Relaxed point defects in PdInSb (Cmce)

Each is one defect in a periodic cell, named by the atoms that it adds and removes. Nearby atoms may have rearranged, and its site needn't be the most stable one. Unless it was free, the lattice is the bulk crystal's, which may come from another functional.

One interstitial H atom (HIn12Pd12Sb12), relaxed in r2SCAN with the lattice free:
37
Lattice="-0.0252 6.5043 -6.5109 6.1425 -3.3186 -6.554 -0.0511 -6.638 -13.156" pbc="T T T"
In 3.045 -1.796 -21.293
Pd 4.705 -3.388 -19.682
Pd 1.41 -0.173 -19.679
In 3.08 -5.015 -18.055
In 3.069 -1.767 -18.047
Sb -0.011 -1.176 -17.459
Pd 4.723 -0.162 -16.46
Pd 4.726 -6.647 -16.405
Pd 1.465 -3.415 -16.402
Sb -0.049 0.928 -15.355
In 3.009 1.31 -14.924
In 3.106 -5.054 -14.775
In 3.099 -1.832 -14.772
Sb 0.019 -2.343 -14.197
H 3.238 2.613 -13.337
Pd 4.749 -3.37 -13.142
Pd 1.484 -0.178 -13.102
Sb 0.024 -4.388 -12.099
Sb 0.04 2.122 -12.075
In 3.088 -4.989 -11.581
In 3.144 -1.746 -11.498
In 3.035 1.504 -11.37
Sb 0.021 -1.125 -10.891
Pd 1.518 -3.342 -9.851
Pd 4.751 -0.073 -9.864
Pd 1.503 3.216 -9.781
Sb 0.043 0.983 -8.794
In 3.099 -1.644 -8.253
In 3.149 1.575 -8.139
Sb 0.087 -2.304 -7.63
Sb 0.038 4.253 -7.604
Pd 4.718 -3.18 -6.504
Pd 1.516 -0.072 -6.54
Sb 0.063 2.189 -5.519
In 3.127 -1.595 -4.849
Sb 0.031 -1.088 -4.345
Sb 0.053 1.018 -2.243
